Relaxed point defects in CaSn (Cmcm)

Each is one defect in a periodic cell, named by the atoms that it adds and removes. Nearby atoms may have rearranged, and its site needn't be the most stable one. Unless it was free, the lattice is the bulk crystal's, which may come from another functional.

One interstitial H atom (Ca16HSn16), relaxed in r2SCAN with the lattice free:
33
Lattice="-9.6187 0 0 4.8093 0 -8.7454 0 -11.5403 0" pbc="T T T"
Ca -4.811 -9.989 -7.664
Sn -0.001 -6.641 -7.734
Sn -2.41 -0.969 -7.685
Sn 2.407 -0.969 -7.685
Sn -4.811 -6.748 -7.643
Ca -2.4 -4.224 -7.648
Ca 2.397 -4.224 -7.648
Ca -0.001 -9.861 -7.453
Sn -2.481 -10.646 -5.472
Sn 2.478 -10.646 -5.472
H -0.001 -8.443 -5.472
Ca -2.227 -7.386 -5.472
Ca 2.225 -7.386 -5.472
Sn -4.811 -4.836 -5.472
Sn -0.001 -4.753 -5.472
Ca -4.811 -1.562 -5.472
Ca -0.001 -1.528 -5.472
Ca -0.001 -9.861 -3.49
Ca -4.811 -9.989 -3.28
Sn -4.811 -6.748 -3.301
Ca -7.221 -4.224 -3.295
Ca -2.4 -4.224 -3.295
Sn -7.211 -0.969 -3.259
Sn -2.41 -0.969 -3.259
Sn -0.001 -6.641 -3.209
Sn -4.811 -4.732 -1.157
Sn -7.215 -10.543 -1.099
Sn -2.406 -10.543 -1.099
Ca -7.215 -7.292 -1.099
Ca -2.406 -7.292 -1.099
Ca -4.811 -1.498 -1.077
Ca -0.001 -1.498 -1.121
Sn -0.001 -4.732 -1.042
